Relaxed point defects in HfZrSeS5 (Pm)

Each is one defect in a periodic cell, named by the atoms that it adds and removes. Nearby atoms may have rearranged, and its site needn't be the most stable one. Unless it was free, the lattice is the bulk crystal's, which may come from another functional.

One Hf vacancy (Hf5S30Se6Zr6, charge -2), loosely relaxed in r2SCAN+rVV10:
47
Lattice="3.9629 0 9.0917 10.2614 0 -0.1079 0 10.9079 0" pbc="T T T"
Hf 0.023 3.551 0.03
Hf 0.03 7.365 0.032
Hf 5.156 3.626 0.125
Hf 5.158 7.286 0.125
Hf 5.155 10.907 0.061
S 6.217 1.805 1.639
S 6.22 9.091 1.64
S 4.138 1.819 1.675
S 6.215 5.45 1.655
S 4.138 5.462 1.691
S 9.312 5.46 1.726
S 4.141 9.099 1.679
S 9.308 2.256 1.826
S 1.056 5.448 1.778
S 9.33 8.675 1.824
S 1.05 2.232 1.878
S 1.073 8.676 1.875
Se 5.415 0.002 4.729
Se 10.568 0.002 4.698
Se 5.414 3.632 4.725
Se 10.556 3.666 4.744
Se 5.412 7.28 4.726
Se 10.553 7.25 4.744
S 2.524 3.638 5.049
S 7.639 3.617 4.994
S 2.521 7.271 5.044
S 7.638 7.285 4.992
S 7.646 10.905 4.977
S 2.532 10.906 5.062
Zr 11.695 5.458 6.448
Zr 6.51 1.789 6.528
Zr 11.703 1.82 6.478
Zr 6.533 5.454 6.462
Zr 6.509 9.119 6.527
Zr 11.698 9.093 6.479
S 3.985 1.796 7.448
S 9.11 1.858 7.374
S 3.991 5.457 7.416
S 9.111 5.454 7.398
S 9.11 9.049 7.373
S 3.986 9.114 7.445
S 11.602 0.002 8.285
S 6.56 3.65 8.342
S 11.665 3.652 8.318
S 6.56 7.258 8.341
S 11.665 7.262 8.32
S 6.613 0 8.353

One Hf vacancy (Hf5S30Se6Zr6, charge -4), loosely relaxed in r2SCAN+rVV10:
47
Lattice="3.9629 0 9.0917 10.2614 0 -0.1079 0 10.9079 0" pbc="T T T"
Hf 5.161 0 0.036
Hf 10.286 3.516 0.139
Hf 5.157 3.624 0.111
Hf 5.157 7.287 0.11
Hf 10.285 7.403 0.141
S 6.224 1.811 1.622
S 6.218 5.454 1.649
S 9.279 5.453 1.617
S 6.224 9.099 1.62
S 4.129 1.806 1.653
S 1.087 5.464 1.668
S 4.135 5.455 1.688
S 4.13 9.098 1.658
S 9.278 1.929 1.777
S 1.082 8.983 1.846
S 9.264 8.967 1.791
S 1.095 1.964 1.858
Se 5.393 0.008 4.736
Se 10.575 -0.001 4.677
Se 5.409 3.648 4.707
Se 10.594 3.645 4.679
Se 5.41 7.262 4.711
Se 10.589 7.276 4.676
S 7.626 -0.001 4.977
S 7.635 3.635 5.009
S 7.635 7.264 5.012
S 2.536 10.903 5.042
S 2.553 3.642 5.09
S 2.548 7.259 5.074
Zr 6.486 1.804 6.54
Zr 11.727 1.793 6.485
Zr 6.503 5.451 6.507
Zr 11.705 5.461 6.455
Zr 6.484 9.109 6.537
Zr 11.724 9.112 6.482
S 9.108 9.042 7.35
S 9.111 1.865 7.352
S 9.109 5.453 7.382
S 3.989 1.845 7.46
S 3.984 5.457 7.507
S 3.988 9.065 7.457
S 6.621 0.001 8.332
S 11.654 3.638 8.315
S 11.652 7.274 8.317
S 11.599 10.905 8.285
S 6.565 3.64 8.365
S 6.564 7.27 8.362

One Hf vacancy (Hf5S30Se6Zr6, charge -1, atomic moments summing to 0.6 μB), loosely relaxed in r2SCAN+rVV10:
47
Lattice="3.9629 0 9.0917 10.2614 0 -0.1079 0 10.9079 0" pbc="T T T"
Hf 5.153 3.635 0.134
Hf 5.158 7.275 0.13
Hf 5.155 10.906 0.083
S 4.131 1.835 1.687
S 6.205 1.808 1.654
S 6.218 5.446 1.665
S 4.143 5.466 1.71
S 4.139 9.09 1.686
S 6.212 9.078 1.656
S 9.301 2.29 1.849
S 1.05 5.471 1.769
S 9.315 5.48 1.751
S 9.326 8.639 1.834
S 0.996 2.166 1.865
S 1.026 8.7 1.87
Se 5.424 0.002 4.744
Se 10.57 0.003 4.698
Se 5.42 3.634 4.722
Se 5.422 7.276 4.718
Se 10.55 3.653 4.757
Se 10.547 7.26 4.756
S 7.655 0.001 4.991
S 2.522 3.614 5.035
S 7.647 3.611 4.977
S 2.519 7.282 5.029
S 7.648 7.291 4.972
S 2.539 0 5.062
Zr 6.554 5.455 6.441
Zr 11.694 5.455 6.429
Zr 6.523 1.799 6.53
Zr 11.7 1.805 6.489
Zr 6.526 9.11 6.522
Zr 11.695 9.104 6.48
S 9.113 1.855 7.393
S 3.995 5.457 7.376
S 9.118 5.452 7.397
S 3.991 9.129 7.445
S 9.116 9.052 7.387
S 3.987 1.799 7.456
S 6.558 3.664 8.346
S 11.675 3.659 8.315
S 6.559 7.247 8.338
S 11.675 7.255 8.311
S 11.613 10.905 8.316
S 6.611 10.906 8.359
Hf 3.987 3.579 9.072
Hf 3.992 7.348 9.058

One Hf vacancy (Hf5S30Se6Zr6, charge -3, atomic moments summing to 0.6 μB), loosely relaxed in r2SCAN+rVV10:
47
Lattice="3.9629 0 9.0917 10.2614 0 -0.1079 0 10.9079 0" pbc="T T T"
Hf 5.16 0.001 0.041
Hf 10.283 3.54 0.06
Hf 5.157 3.621 0.117
Hf 5.158 7.291 0.119
Hf 10.295 7.375 0.064
S 6.221 1.798 1.632
S 9.284 5.465 1.629
S 6.22 9.096 1.635
S 4.137 1.815 1.669
S 1.075 5.445 1.695
S 6.216 5.448 1.651
S 4.136 5.461 1.686
S 4.136 9.111 1.669
S 1.054 1.981 1.837
S 9.287 2.018 1.799
S 9.313 8.926 1.786
S 1.081 8.901 1.857
Se 5.397 0.004 4.736
Se 10.571 0.003 4.678
Se 5.412 3.639 4.714
Se 10.576 3.647 4.708
Se 5.411 7.273 4.716
Se 10.573 7.27 4.712
S 7.638 3.624 5.002
S 7.636 7.278 5.001
S 2.535 10.906 5.045
S 7.63 10.905 4.979
S 2.538 3.635 5.07
S 2.535 7.274 5.067
Zr 6.494 1.794 6.539
Zr 11.721 1.791 6.488
Zr 6.519 5.453 6.486
Zr 11.701 5.457 6.452
Zr 6.493 9.115 6.539
Zr 11.718 9.122 6.49
S 9.111 1.862 7.359
S 9.11 5.454 7.392
S 9.11 9.046 7.36
S 3.986 1.838 7.457
S 3.988 5.457 7.47
S 3.989 9.073 7.459
S 6.616 0.001 8.35
S 11.607 0.002 8.306
S 11.659 3.641 8.314
S 11.66 7.272 8.316
S 6.562 3.645 8.357
S 6.562 7.263 8.357

One Hf vacancy (Hf5S30Se6Zr6, charge +1, atomic moments summing to 0.7 μB), loosely relaxed in r2SCAN+rVV10:
47
Lattice="3.9629 0 9.0917 10.2614 0 -0.1079 0 10.9079 0" pbc="T T T"
Hf 10.279 3.75 0.117
Hf 5.183 7.229 0.141
Hf 0.114 7.406 0.079
Hf 5.149 3.577 0.203
Hf 5.181 10.835 0.164
S 1.319 9.454 1.271
S 9.474 1.722 1.376
S 9.65 9.313 1.518
S 6.32 9.022 1.633
S 4.138 1.746 1.738
S 6.216 1.756 1.708
S 4.157 5.414 1.733
S 6.238 5.415 1.679
S 9.321 5.609 1.658
S 1.127 5.707 1.707
S 4.248 8.999 1.797
S 11.087 2.382 2.284
Se 10.524 3.553 4.509
Se 5.433 7.163 4.693
Se 10.522 7.234 4.7
Se 5.388 10.864 4.737
Se 10.498 10.866 4.705
Se 5.356 3.554 4.771
S 2.471 0.055 5.035
S 7.566 3.507 5.013
S 7.652 7.176 4.961
S 2.483 7.281 5.02
S 2.414 3.647 5.126
S 7.605 10.893 5.069
Zr 6.515 9.009 6.449
Zr 11.624 1.75 6.534
Zr 6.536 5.389 6.493
Zr 11.66 5.562 6.533
Zr 11.685 9.129 6.453
Zr 6.42 1.74 6.597
S 3.997 8.998 7.25
S 9.029 1.779 7.449
S 3.926 1.936 7.443
S 9.112 5.368 7.395
S 3.969 5.482 7.429
S 9.102 9.033 7.405
S 11.641 3.656 8.336
S 6.588 7.207 8.323
S 11.708 7.318 8.337
S 11.641 10.883 8.337
S 6.492 3.582 8.46
S 6.512 10.725 8.493

One Zr vacancy (Hf6S30Se6Zr5, charge -2), loosely relaxed in r2SCAN+rVV10:
47
Lattice="3.9629 0 9.0917 10.2614 0 -0.1079 0 10.9079 0" pbc="T T T"
Hf 5.187 0.027 0.121
Hf 10.267 0.028 0.057
Hf 5.189 3.614 0.122
Hf 10.27 3.61 0.054
Hf 10.277 7.271 0.078
Hf 5.169 7.275 0.178
S 9.28 5.46 1.637
S 9.276 9.087 1.629
S 1.1 1.818 1.734
S 4.145 1.825 1.727
S 6.226 1.814 1.686
S 9.282 1.821 1.676
S 6.224 5.448 1.692
S 1.092 5.465 1.684
S 4.146 5.46 1.726
S 1.089 9.076 1.683
S 4.145 9.099 1.722
S 6.223 9.09 1.694
Se 10.548 3.995 4.593
Se 10.564 7.278 4.593
Se 10.564 10.545 4.59
Se 5.41 3.647 4.799
Se 5.407 7.283 4.766
Se 5.408 10.902 4.791
S 2.435 3.906 4.894
S 2.451 10.619 4.893
S 7.635 0.002 4.993
S 7.637 3.626 4.999
S 7.643 7.276 4.986
S 2.446 7.272 5.06
Zr 6.543 5.454 6.503
Zr 6.541 9.102 6.507
Zr 6.542 1.813 6.57
Zr 11.669 5.329 6.61
Zr 11.671 9.209 6.614
S 9.066 1.82 7.425
S 9.099 5.468 7.43
S 9.098 9.08 7.431
S 4.031 1.819 7.469
S 3.996 5.451 7.455
S 3.995 9.093 7.458
S 11.682 0.032 8.348
S 11.682 3.606 8.35
S 11.672 7.269 8.347
S 6.554 3.674 8.388
S 6.549 7.276 8.367
S 6.552 10.874 8.393

One Zr vacancy (Hf6S30Se6Zr5, charge -4), loosely relaxed in r2SCAN+rVV10:
47
Lattice="3.9629 0 9.0917 10.2614 0 -0.1079 0 10.9079 0" pbc="T T T"
Hf 10.244 0.025 0.049
Hf 5.209 0.029 0.108
Hf 5.21 3.616 0.112
Hf 10.245 3.615 0.052
Hf 5.184 7.275 0.127
Hf 10.265 7.27 0.063
S 9.269 9.082 1.635
S 1.08 1.814 1.729
S 4.159 1.828 1.737
S 6.238 1.813 1.684
S 9.268 1.819 1.663
S 1.083 5.461 1.698
S 4.146 5.474 1.707
S 6.223 5.463 1.681
S 9.275 5.473 1.651
S 1.078 9.072 1.705
S 4.144 9.094 1.697
S 6.221 9.07 1.683
Se 10.519 3.756 4.563
Se 10.551 10.838 4.579
Se 5.322 3.683 4.793
Se 5.403 7.272 4.762
Se 10.549 7.288 4.755
Se 5.358 10.878 4.792
S 7.688 0.035 5.02
S 7.693 3.599 5.003
S 7.648 7.263 4.978
S 2.488 0.074 5.105
S 2.434 3.494 5.142
S 2.507 7.248 5.091
Zr 11.669 5.317 6.431
Zr 11.685 9.227 6.425
Zr 6.538 1.837 6.538
Zr 6.55 5.42 6.486
Zr 6.554 9.112 6.494
S 9.057 1.821 7.443
S 9.104 5.451 7.409
S 9.106 9.094 7.41
S 4.051 1.82 7.497
S 3.996 5.445 7.454
S 3.999 9.094 7.453
S 11.678 7.273 8.271
S 11.669 10.882 8.346
S 6.553 3.676 8.399
S 11.668 3.669 8.36
S 6.55 7.268 8.352
S 6.549 10.878 8.387

One Zr vacancy (Hf6S30Se6Zr5, charge -1, atomic moments summing to 0.6 μB), loosely relaxed in r2SCAN+rVV10:
47
Lattice="3.9629 0 9.0917 10.2614 0 -0.1079 0 10.9079 0" pbc="T T T"
Hf 5.182 0.04 0.116
Hf 10.275 0.032 0.052
Hf 5.179 3.614 0.119
Hf 10.277 3.607 0.057
Hf 10.289 7.275 0.096
Hf 5.155 7.273 0.204
S 1.102 1.819 1.732
S 4.143 1.827 1.718
S 6.224 1.824 1.679
S 9.281 1.817 1.67
S 4.137 5.442 1.734
S 6.215 5.44 1.698
S 1.104 5.459 1.682
S 9.288 5.451 1.656
S 1.104 9.089 1.676
S 4.142 9.115 1.727
S 6.22 9.108 1.687
S 9.288 9.097 1.651
Se 10.563 4.006 4.58
Se 10.579 7.285 4.574
Se 10.585 10.512 4.567
Se 5.424 0.01 4.775
Se 5.408 3.652 4.771
Se 5.415 7.275 4.754
S 2.406 3.86 4.912
S 2.431 10.605 4.88
S 7.637 0.004 4.995
S 7.623 3.632 4.98
S 7.645 7.264 4.985
S 2.45 7.272 5.065
Zr 6.538 5.448 6.501
Zr 6.54 9.096 6.498
Zr 6.54 1.831 6.558
Zr 11.661 5.352 6.662
Zr 11.663 9.182 6.666
S 9.073 1.826 7.399
S 9.099 5.479 7.434
S 9.098 9.072 7.436
S 4.023 1.82 7.456
S 3.988 5.461 7.463
S 3.99 9.084 7.464
S 11.685 0.036 8.337
S 11.682 3.606 8.348
S 6.549 3.672 8.384
S 6.547 7.273 8.366
S 11.672 7.268 8.384
S 6.553 10.882 8.376

One Zr vacancy (Hf6S30Se6Zr5, charge -3, atomic moments summing to 0.7 μB), loosely relaxed in r2SCAN+rVV10:
47
Lattice="3.9629 0 9.0917 10.2614 0 -0.1079 0 10.9079 0" pbc="T T T"
Hf 10.243 3.608 0.049
Hf 5.201 0.03 0.11
Hf 10.242 0.026 0.051
Hf 5.202 3.611 0.108
Hf 5.18 7.273 0.145
Hf 10.262 7.272 0.083
S 9.261 9.088 1.647
S 1.081 1.814 1.72
S 4.156 1.827 1.736
S 6.236 1.815 1.681
S 9.266 1.82 1.665
S 6.227 5.45 1.678
S 1.077 5.452 1.704
S 4.15 5.462 1.712
S 9.267 5.462 1.655
S 1.073 9.081 1.712
S 4.146 9.099 1.706
S 6.223 9.082 1.684
Se 10.583 0.009 4.629
Se 10.578 3.626 4.629
Se 10.56 7.274 4.711
Se 5.399 0.014 4.789
Se 5.401 3.63 4.786
Se 5.398 7.272 4.763
S 7.645 0.011 5.014
S 7.645 3.622 5.007
S 2.49 3.713 4.951
S 7.64 7.268 4.994
S 2.497 10.837 4.964
S 2.497 7.273 5.11
Zr 11.665 5.321 6.47
Zr 6.539 5.44 6.508
Zr 6.538 9.103 6.508
Zr 11.669 9.226 6.474
Zr 6.537 1.822 6.587
S 9.052 1.819 7.436
S 9.097 5.456 7.411
S 9.096 9.09 7.413
S 4.035 1.818 7.475
S 3.988 5.451 7.458
S 3.989 9.092 7.459
S 11.672 3.646 8.333
S 11.67 7.272 8.288
S 11.671 10.9 8.336
S 6.546 3.68 8.404
S 6.544 7.272 8.37
S 6.544 10.868 8.402

One Zr vacancy (Hf6S30Se6Zr5, charge +1, atomic moments summing to 0.7 μB), loosely relaxed in r2SCAN+rVV10:
47
Lattice="3.9629 0 9.0917 10.2614 0 -0.1079 0 10.9079 0" pbc="T T T"
Hf 5.206 0.036 0.109
Hf 5.171 3.626 0.117
Hf 10.219 3.593 0.053
Hf 10.298 7.247 0.108
Hf 5.131 7.281 0.143
Hf 10.28 10.898 0.104
S 1.094 1.831 1.685
S 4.15 1.809 1.691
S 6.232 1.842 1.655
S 9.274 1.781 1.692
S 1.097 5.419 1.699
S 4.119 5.431 1.712
S 9.289 5.384 1.7
S 6.19 5.474 1.669
S 9.291 9.038 1.692
S 4.123 9.104 1.693
S 6.192 9.098 1.683
S 1.108 9.092 1.752
Se 5.412 7.275 4.712
Se 10.556 7.305 4.684
Se 5.469 10.888 4.675
Se 10.796 0.18 4.762
Se 5.329 3.618 4.755
S 2.315 3.786 4.777
S 7.55 3.659 4.874
S 7.685 10.87 4.932
Se 10.524 3.423 4.968
S 2.5 7.344 5.041
S 7.638 7.253 4.965
S 2.583 0.259 5.367
Zr 6.543 1.791 6.445
Zr 6.507 5.441 6.466
Zr 11.646 5.425 6.499
Zr 6.561 9.086 6.471
Zr 11.705 9.135 6.54
S 9.109 1.859 7.335
S 3.971 1.719 7.383
S 3.95 5.436 7.442
S 9.086 5.459 7.396
S 9.131 9.098 7.393
S 4.003 9.066 7.486
S 6.573 -0.001 8.33
S 6.497 3.605 8.315
S 6.536 7.259 8.349
S 11.672 3.698 8.379
S 11.671 7.27 8.356
S 11.693 10.816 8.467

One Se vacancy (Hf6S30Se5Zr6, charge -2), loosely relaxed in r2SCAN+rVV10:
47
Lattice="3.9629 0 9.0917 10.2614 0 -0.1079 0 10.9079 0" pbc="T T T"
Hf 10.331 0.021 0.071
Hf 10.334 3.616 0.073
Hf 5.221 7.275 0.095
Hf 5.187 0.021 0.158
Hf 5.187 3.614 0.156
Hf 10.355 7.273 0.165
S 9.268 1.818 1.53
S 1.083 1.817 1.74
S 4.136 1.822 1.745
S 6.214 1.814 1.742
S 9.335 5.425 1.706
S 4.176 5.482 1.682
S 6.252 5.469 1.667
S 4.176 9.068 1.686
S 6.252 9.069 1.67
S 9.333 9.125 1.704
S 1.152 5.428 1.764
S 1.15 9.115 1.763
Se 9.983 1.77 4.558
Se 5.457 7.275 4.722
Se 10.653 7.274 4.715
S 7.551 0.036 4.894
S 7.543 3.596 4.89
Se 5.22 3.693 4.871
Se 5.214 10.85 4.869
S 7.686 7.272 4.983
S 2.301 3.767 5.082
S 2.607 7.269 5.096
S 2.338 10.771 5.092
Zr 6.488 1.813 6.432
Zr 11.624 1.813 6.363
Zr 6.563 5.424 6.468
Zr 11.777 5.443 6.499
Zr 6.561 9.123 6.465
Zr 11.779 9.103 6.498
S 4.011 1.817 7.444
S 9.177 5.403 7.36
S 9.177 9.138 7.363
S 9.09 1.816 7.479
S 4.039 5.49 7.518
S 4.039 9.05 7.517
S 11.697 0.011 8.341
S 11.696 3.621 8.338
S 6.614 7.274 8.348
S 6.581 0.004 8.361
S 6.582 3.632 8.358
S 11.755 7.273 8.387

One S vacancy (Hf6S29Se6Zr6, charge +2), loosely relaxed in r2SCAN+rVV10:
47
Lattice="3.9629 0 9.0917 10.2614 0 -0.1079 0 10.9079 0" pbc="T T T"
Hf 10.284 7.276 0.082
Hf 5.151 0.009 0.164
Hf 5.154 3.632 0.163
Hf 10.29 3.766 0.231
Hf 5.155 7.272 0.152
Hf 10.286 10.775 0.231
S 9.26 1.824 1.617
S 1.089 1.806 1.682
S 4.13 1.826 1.712
S 6.213 1.815 1.675
S 4.132 5.442 1.708
S 6.214 5.434 1.673
S 9.266 5.51 1.724
S 9.268 9.046 1.733
S 4.135 9.111 1.713
S 6.217 9.1 1.668
S 1.1 5.504 1.785
S 1.101 9.031 1.785
Se 10.564 3.666 4.645
Se 10.574 10.884 4.641
Se 5.435 0.038 4.739
Se 5.427 3.608 4.739
Se 5.421 7.272 4.737
Se 10.542 7.275 4.699
S 7.672 3.691 4.941
S 7.678 10.85 4.946
S 2.518 7.268 5.039
S 7.652 7.268 5.003
S 2.54 0.045 5.104
S 2.533 3.589 5.096
Zr 6.709 1.82 6.399
Zr 11.518 1.82 6.397
Zr 11.673 5.47 6.442
Zr 11.677 9.075 6.441
Zr 6.537 5.456 6.489
Zr 6.539 9.089 6.488
S 9.113 1.819 7.388
S 9.11 5.427 7.422
S 9.111 9.116 7.423
S 3.975 5.425 7.479
S 3.978 9.12 7.477
S 6.426 0.075 8.323
S 11.775 0.056 8.294
S 6.425 3.562 8.323
S 11.776 3.579 8.292
S 11.68 7.272 8.327
S 6.532 7.272 8.367

One S vacancy (Hf6S29Se6Zr6, charge +1, atomic moments summing to 0.5 μB), loosely relaxed in r2SCAN+rVV10:
47
Lattice="3.9629 0 9.0917 10.2614 0 -0.1079 0 10.9079 0" pbc="T T T"
Hf 10.275 3.681 0.142
Hf 5.152 7.273 0.148
Hf 10.286 7.273 0.083
Hf 10.274 10.865 0.139
Hf 5.151 3.642 0.161
Hf 5.148 10.905 0.161
S 9.259 1.824 1.642
S 1.084 1.811 1.689
S 4.127 1.826 1.712
S 6.209 1.811 1.672
S 1.094 5.449 1.732
S 6.211 5.446 1.682
S 4.129 5.457 1.717
S 9.267 5.461 1.674
S 1.094 9.085 1.73
S 4.132 9.099 1.72
S 6.213 9.087 1.677
S 9.268 9.095 1.674
Se 10.585 0.008 4.661
Se 10.588 3.632 4.661
Se 5.426 7.277 4.731
Se 10.543 7.277 4.703
Se 5.423 0.032 4.76
Se 5.424 3.614 4.76
S 7.668 3.663 4.97
S 2.516 7.269 5.046
S 7.656 7.27 4.991
S 7.667 10.878 4.969
S 2.552 0.048 5.116
S 2.555 3.581 5.12
Zr 11.674 5.446 6.44
Zr 11.674 9.097 6.441
Zr 6.634 1.82 6.459
Zr 11.616 1.817 6.472
Zr 6.544 5.46 6.49
Zr 6.544 9.088 6.489
S 9.116 1.818 7.404
S 9.109 5.439 7.415
S 9.111 9.104 7.415
S 3.976 5.433 7.464
S 3.978 9.111 7.463
S 6.471 0.045 8.339
S 11.726 0.026 8.32
S 6.468 3.591 8.337
S 11.725 3.611 8.321
S 11.676 7.272 8.313
S 6.536 7.273 8.368

One interstitial Hf atom (Hf7S30Se6Zr6, charge +2), loosely relaxed in r2SCAN+rVV10:
49
Lattice="3.9629 0 9.0917 10.2614 0 -0.1079 0 10.9079 0" pbc="T T T"
Hf 10.298 0.038 0.048
Hf 10.247 7.274 0.031
Hf 5.196 0.029 0.129
Hf 5.195 3.603 0.131
Hf 10.295 3.603 0.051
Hf 5.253 7.268 0.1
S 9.275 1.822 1.628
S 6.295 5.485 1.622
S 9.226 5.491 1.572
S 6.294 9.044 1.625
S 9.231 9.067 1.57
S 1.095 1.816 1.7
S 4.179 1.817 1.704
S 6.263 1.811 1.668
S 1.09 5.353 1.807
S 4.149 5.356 1.806
S 1.098 9.19 1.808
S 4.158 9.18 1.795
Hf 2.628 7.268 2.112
Se 10.566 3.63 4.648
Se 5.461 -0.001 4.729
Se 10.57 0.009 4.65
Se 5.459 3.634 4.732
Se 10.525 7.269 4.708
S 2.555 7.272 4.798
Se 5.487 7.277 4.76
S 2.548 0.016 4.991
S 2.546 3.625 4.987
S 7.688 3.632 4.989
S 7.703 7.267 5.042
S 7.69 10.901 4.985
Zr 11.696 1.821 6.397
Zr 11.704 5.398 6.4
Zr 11.705 9.142 6.397
Zr 6.574 1.814 6.484
Zr 6.579 5.42 6.494
Zr 6.58 9.124 6.494
S 4 1.82 7.42
S 9.146 1.813 7.39
S 9.133 5.44 7.407
S 4.02 5.451 7.429
S 4.02 9.093 7.429
S 9.135 9.095 7.405
S 11.721 7.273 8.192
S 11.697 0.002 8.275
S 11.694 3.636 8.279
S 6.572 0.003 8.376
S 6.571 3.629 8.374
S 6.574 7.271 8.48

One interstitial Hf atom (Hf7S30Se6Zr6, charge +4), loosely relaxed in r2SCAN+rVV10:
49
Lattice="3.9629 0 9.0917 10.2614 0 -0.1079 0 10.9079 0" pbc="T T T"
Hf 5.16 7.264 0.04
Hf 10.293 7.278 -0.008
Hf 5.153 0.066 0.131
Hf 10.313 0.083 0.066
Hf 5.16 3.559 0.128
Hf 10.32 3.559 0.068
S 4.139 1.828 1.73
S 6.223 1.801 1.697
S 9.29 1.833 1.671
S 6.172 5.499 1.682
S 9.336 5.513 1.678
S 6.176 9.01 1.664
S 9.339 9.069 1.696
S 1.114 1.806 1.756
S 1.144 5.405 1.796
S 4.106 5.432 1.813
S 1.146 9.111 1.761
S 4.117 9.148 1.865
Hf 2.583 7.28 2.722
Se 10.686 7.281 4.645
Se 5.446 0.009 4.737
Se 10.561 0.015 4.712
Se 5.448 3.637 4.741
Se 10.56 3.635 4.718
Se 5.49 7.28 4.725
S 2.542 3.638 5.046
S 7.68 3.628 4.977
S 7.714 7.263 4.999
S 2.542 10.889 5.044
S 7.679 10.904 4.976
S 2.704 7.254 5.198
Zr 11.699 1.817 6.437
Zr 6.575 1.817 6.475
Zr 11.694 5.335 6.528
Zr 6.583 5.418 6.483
Zr 6.579 9.127 6.479
Zr 11.691 9.205 6.522
S 3.998 1.82 7.437
S 9.147 1.811 7.393
S 9.136 5.417 7.409
S 9.131 9.115 7.407
S 4.017 5.415 7.477
S 4.009 9.133 7.471
S 11.7 7.271 8.292
S 6.567 0.007 8.382
S 11.689 0.027 8.374
S 6.571 3.626 8.381
S 11.696 3.605 8.377
S 6.561 7.273 8.386

One interstitial Hf atom (Hf7S30Se6Zr6, charge -2), loosely relaxed in r2SCAN+rVV10:
49
Lattice="3.9629 0 9.0917 10.2614 0 -0.1079 0 10.9079 0" pbc="T T T"
Hf 10.184 3.68 0.117
Hf 10.184 10.865 0.115
Hf 5.17 3.71 0.227
Hf 10.069 7.273 0.185
Hf 5.171 10.839 0.23
Hf 5.32 7.27 0.333
S 8.776 5.424 1.536
S 8.777 9.126 1.538
S 6.645 5.42 1.581
S 6.648 9.121 1.579
S 0.993 1.818 1.727
S 6.229 1.821 1.703
S 9.182 1.814 1.661
S 1.035 5.465 1.699
S 1.042 9.082 1.698
S 4.157 1.819 1.765
S 4.081 5.55 1.801
S 4.088 8.986 1.803
Hf 2.409 7.272 2.569
Se 10.522 7.285 4.51
Se 10.515 0.009 4.644
Se 10.509 3.637 4.65
Se 5.444 3.639 4.785
Se 5.445 10.9 4.782
Se 5.385 7.273 4.887
S 2.499 0.027 4.966
S 2.496 3.61 4.961
S 2.969 7.267 5.037
S 7.661 0.003 5.083
S 7.661 3.627 5.081
S 7.763 7.271 5.207
Zr 11.689 5.491 6.303
Zr 11.686 9.059 6.305
Zr 11.635 1.82 6.415
Zr 6.534 1.817 6.583
Zr 6.543 5.504 6.552
Zr 6.542 9.041 6.557
S 3.939 1.818 7.497
S 9.093 1.814 7.508
S 3.941 5.458 7.48
S 9.123 5.486 7.484
S 3.94 9.083 7.481
S 9.125 9.056 7.487
S 11.636 0.001 8.217
S 11.632 3.648 8.214
S 11.653 7.275 8.174
S 6.522 3.651 8.429
S 6.522 10.894 8.431
S 6.482 7.272 8.451

One interstitial Hf atom (Hf7S30Se6Zr6, charge -4), loosely relaxed in r2SCAN+rVV10:
49
Lattice="3.9629 0 9.0917 10.2614 0 -0.1079 0 10.9079 0" pbc="T T T"
Hf 10.172 3.709 0.117
Hf 10.167 10.841 0.119
Hf 5.165 3.737 0.231
Hf 10.061 7.273 0.216
Hf 5.163 10.813 0.231
Hf 5.284 7.271 0.351
S 8.757 9.127 1.548
S 6.633 5.428 1.603
S 8.757 5.421 1.551
S 6.635 9.113 1.608
S 0.981 1.814 1.717
S 6.22 1.814 1.698
S 9.175 1.823 1.653
S 1.031 5.456 1.683
S 1.046 9.097 1.676
S 4.151 1.817 1.755
S 4.05 5.531 1.799
S 4.063 9.001 1.814
Hf 2.389 7.273 2.601
Se 10.561 7.253 4.432
Se 10.529 3.628 4.649
Se 10.521 10.898 4.649
Se 5.45 3.638 4.791
Se 5.445 10.899 4.795
S 2.498 0.043 4.948
Se 5.405 7.274 4.871
S 2.504 3.616 4.958
S 3.02 7.294 5.038
S 7.664 0.007 5.07
S 7.669 3.636 5.071
S 7.772 7.276 5.17
Zr 11.712 5.551 6.284
Zr 11.707 8.997 6.284
Zr 11.643 1.81 6.431
Zr 6.542 1.817 6.592
Zr 6.552 5.52 6.561
Zr 6.548 9.027 6.566
S 3.941 1.817 7.509
S 9.095 1.813 7.52
S 3.955 5.477 7.484
S 9.114 5.493 7.488
S 9.111 9.043 7.492
S 3.951 9.07 7.488
S 11.63 3.67 8.206
S 11.641 7.276 8.198
S 11.633 10.882 8.216
S 6.523 3.65 8.424
S 6.505 7.273 8.447
S 6.524 10.898 8.426

One interstitial Hf atom (Hf7S30Se6Zr6, charge +3, atomic moments summing to 0.6 μB), loosely relaxed in r2SCAN+rVV10:
49
Lattice="3.9629 0 9.0917 10.2614 0 -0.1079 0 10.9079 0" pbc="T T T"
Hf 10.274 7.275 0.021
Hf 10.301 0.057 0.072
Hf 10.299 3.584 0.074
Hf 5.221 7.27 0.09
Hf 5.186 0.053 0.157
Hf 5.185 3.58 0.156
S 9.262 5.506 1.619
S 9.264 9.052 1.616
S 1.1 1.815 1.736
S 6.255 1.813 1.706
S 9.278 1.823 1.665
S 6.244 5.497 1.679
S 6.245 9.033 1.681
S 4.17 1.818 1.75
S 4.158 5.37 1.849
S 4.162 9.17 1.843
S 1.082 5.347 1.862
S 1.085 9.193 1.861
Hf 2.596 7.27 2.344
Se 10.561 0.013 4.7
Se 10.559 3.628 4.704
Se 10.556 7.275 4.719
Se 5.457 0.006 4.77
Se 5.457 3.637 4.768
Se 5.52 7.273 4.777
S 2.61 7.267 4.924
S 2.542 0.005 5.032
S 2.541 3.624 5.032
S 7.687 3.635 5.016
S 7.687 10.901 5.016
S 7.732 7.264 5.101
Zr 11.695 1.817 6.437
Zr 6.576 1.819 6.51
Zr 6.583 5.413 6.531
Zr 11.701 5.381 6.459
Zr 6.583 9.128 6.527
Zr 11.699 9.163 6.458
S 3.998 1.82 7.446
S 9.145 1.814 7.417
S 9.138 5.427 7.442
S 9.138 9.11 7.439
S 4.016 5.442 7.463
S 4.017 9.104 7.462
S 11.693 0.008 8.333
S 11.694 3.628 8.333
S 11.715 7.273 8.254
S 6.571 0.008 8.411
S 6.57 3.626 8.413
S 6.571 7.271 8.509
